Relaxed structures: Fm-3m LaBi(100) on I4/mmm Ba2ZnN2(001)

4 cells of LaBi(100) on 5 of Ba2ZnN2(001), with [01-1] along [2-10]; the film is strained by −1.1% and −1.1% in the plane and +0.4% along its normal. The learned potential PET-MAD placed the film on the substrate, for up to three pairs of terminations. DFT then relaxed up to 6 Å on each side of the interface, with the rest of the substrate held and the rest of the film rigid, and the same atoms of each slab alone.

The interface (40 Ba, 16 Bi, 16 La, 40 N and 20 Zn atoms), relaxed in r2SCAN+rVV10:
132
Lattice="4.1458 8.2916 0 -8.2916 4.1458 0 0 0 50.4" pbc="T T F"
Ba -8.281 4.144 6.604
Ba -4.135 4.144 6.604
Ba 0.011 4.144 6.604
Ba -4.135 8.29 6.604
Ba 0.011 8.29 6.604
N -2.063 2.071 6.991
N -6.208 6.216 6.991
N -2.063 6.216 6.991
N 2.083 6.216 6.991
N -2.063 10.362 6.991
Zn -2.07 2.073 8.796
Zn -6.216 6.219 8.796
Zn -2.07 6.219 8.796
Zn 2.076 6.219 8.796
Zn -2.07 10.364 8.796
N -2.077 2.079 10.613
N -6.223 6.224 10.613
N -2.077 6.224 10.613
N 2.069 6.224 10.613
N -2.077 10.37 10.613
Ba -4.148 4.145 10.754
Ba -0.003 4.145 10.754
Ba -4.149 8.291 10.754
Ba -0.003 8.291 10.754
Ba 4.143 8.291 10.754
Ba -2.073 2.073 13.188
Ba -6.219 6.219 13.188
Ba -2.073 6.219 13.188
Ba 2.073 6.219 13.188
Ba -2.073 10.364 13.188
N 0 0 13.37
N -4.146 4.146 13.37
N 0 4.146 13.37
N -4.146 8.291 13.37
N 0 8.291 13.37
Zn 0 0 15.194
Zn -4.146 4.146 15.194
Zn 0 4.146 15.194
Zn -4.146 8.291 15.194
Zn 0 8.291 15.194
N 0 0 17.018
N -4.146 4.146 17.018
N 0 4.146 17.018
N -4.146 8.291 17.018
N 0 8.291 17.018
Ba -2.073 2.073 17.2
Ba -6.219 6.219 17.2
Ba -2.073 6.219 17.2
Ba 2.073 6.219 17.2
Ba -2.073 10.364 17.2
Ba 0 0 19.645
Ba -4.146 4.146 19.645
Ba 0 4.146 19.645
Ba -4.146 8.292 19.645
Ba 0 8.292 19.645
N -2.073 2.073 19.827
N -6.219 6.219 19.827
N -2.073 6.219 19.827
N 2.073 6.219 19.827
N -2.073 10.364 19.827
Zn -2.073 2.073 21.651
Zn -6.219 6.219 21.651
Zn -2.073 6.219 21.651
Zn 2.073 6.219 21.651
Zn -2.073 10.364 21.651
N -2.073 2.073 23.475
N -6.219 6.219 23.475
N -2.073 6.219 23.475
N 2.073 6.219 23.475
N -2.073 10.364 23.475
Ba 0 0 23.657
Ba -4.146 4.146 23.657
Ba 0 4.146 23.657
Ba -4.146 8.291 23.657
Ba 0 8.291 23.657
Ba -2.071 2.097 26.136
Ba 2.075 6.231 26.137
Ba -2.085 10.379 26.133
N -4.15 4.072 26.185
N 0.008 4.08 26.168
Ba -6.229 6.244 26.152
Ba -2.073 6.25 26.165
N -0.028 8.169 26.197
N -4.103 12.37 26.192
N -4.152 8.311 26.874
Zn 0.027 0.069 28.005
Zn -4.193 4.251 27.987
Zn -0.029 4.261 27.977
Zn 0.015 8.411 27.995
Zn -4.163 8.499 28.672
N -4.338 4.584 29.745
N -0.063 4.56 29.736
N 0.212 8.789 29.738
N -0.024 0.418 29.76
Ba -6.371 6.396 30.209
Ba 1.808 6.567 30.226
Ba -2.274 6.031 30.313
Ba -1.707 10.597 30.262
Ba -1.853 2.062 30.392
N -4.229 8.628 30.576
La -4.356 8.748 32.786
Bi 0.697 3.609 33.547
Bi 2.768 7.794 33.624
Bi -3.426 5.661 33.709
Bi -1.311 9.856 33.739
La -6.569 4.651 33.967
La -0.302 6.736 33.987
La -2.384 2.599 34.116
La 0.764 3.632 37.102
La -3.443 5.743 37.111
La 2.804 7.726 37.104
Bi -4.468 8.807 37.098
La -1.399 9.828 37.117
Bi -2.387 2.588 37.245
Bi -6.54 4.659 37.153
Bi -0.316 6.727 37.163
Bi 0.715 3.623 40.436
Bi -3.43 5.696 40.436
Bi 2.788 7.769 40.436
Bi -1.357 9.842 40.436
La -2.39 2.585 40.481
La -6.536 4.658 40.481
La -0.318 6.731 40.481
La -4.463 8.804 40.481
La 0.717 3.629 43.652
La -3.429 5.702 43.652
La 2.79 7.775 43.652
La -1.356 9.848 43.652
Bi -2.393 2.592 43.783
Bi -6.539 4.665 43.783
Bi -0.321 6.738 43.783
Bi -4.466 8.81 43.783

The strained slab of Fm-3m LaBi(100) alone (16 Bi and 16 La atoms), relaxed in r2SCAN+rVV10:
32
Lattice="4.1458 8.2916 0 -8.2916 4.1458 0 0 0 23.04" pbc="T T F"
Bi 0.721 3.618 6.486
Bi -3.425 5.691 6.486
Bi 2.794 7.764 6.486
Bi -1.352 9.837 6.486
La -2.388 2.582 6.645
La -6.534 4.655 6.645
La -0.315 6.728 6.645
La -4.461 8.8 6.645
Bi -2.388 2.58 9.894
La 0.721 3.617 9.858
Bi -6.534 4.653 9.894
La -3.425 5.689 9.857
Bi -0.315 6.726 9.894
La 2.794 7.763 9.858
Bi -4.461 8.799 9.894
La -1.352 9.836 9.857
La -2.386 2.577 13.214
Bi 0.72 3.614 13.169
La -6.532 4.65 13.214
Bi -3.426 5.687 13.169
La -0.313 6.723 13.214
Bi 2.793 7.76 13.169
La -4.459 8.795 13.214
Bi -1.353 9.833 13.169
La 0.721 3.62 16.384
La -3.424 5.693 16.384
La 2.794 7.766 16.384
La -1.352 9.839 16.384
Bi -2.389 2.583 16.516
Bi -6.535 4.656 16.516
Bi -0.316 6.729 16.516
Bi -4.462 8.802 16.516
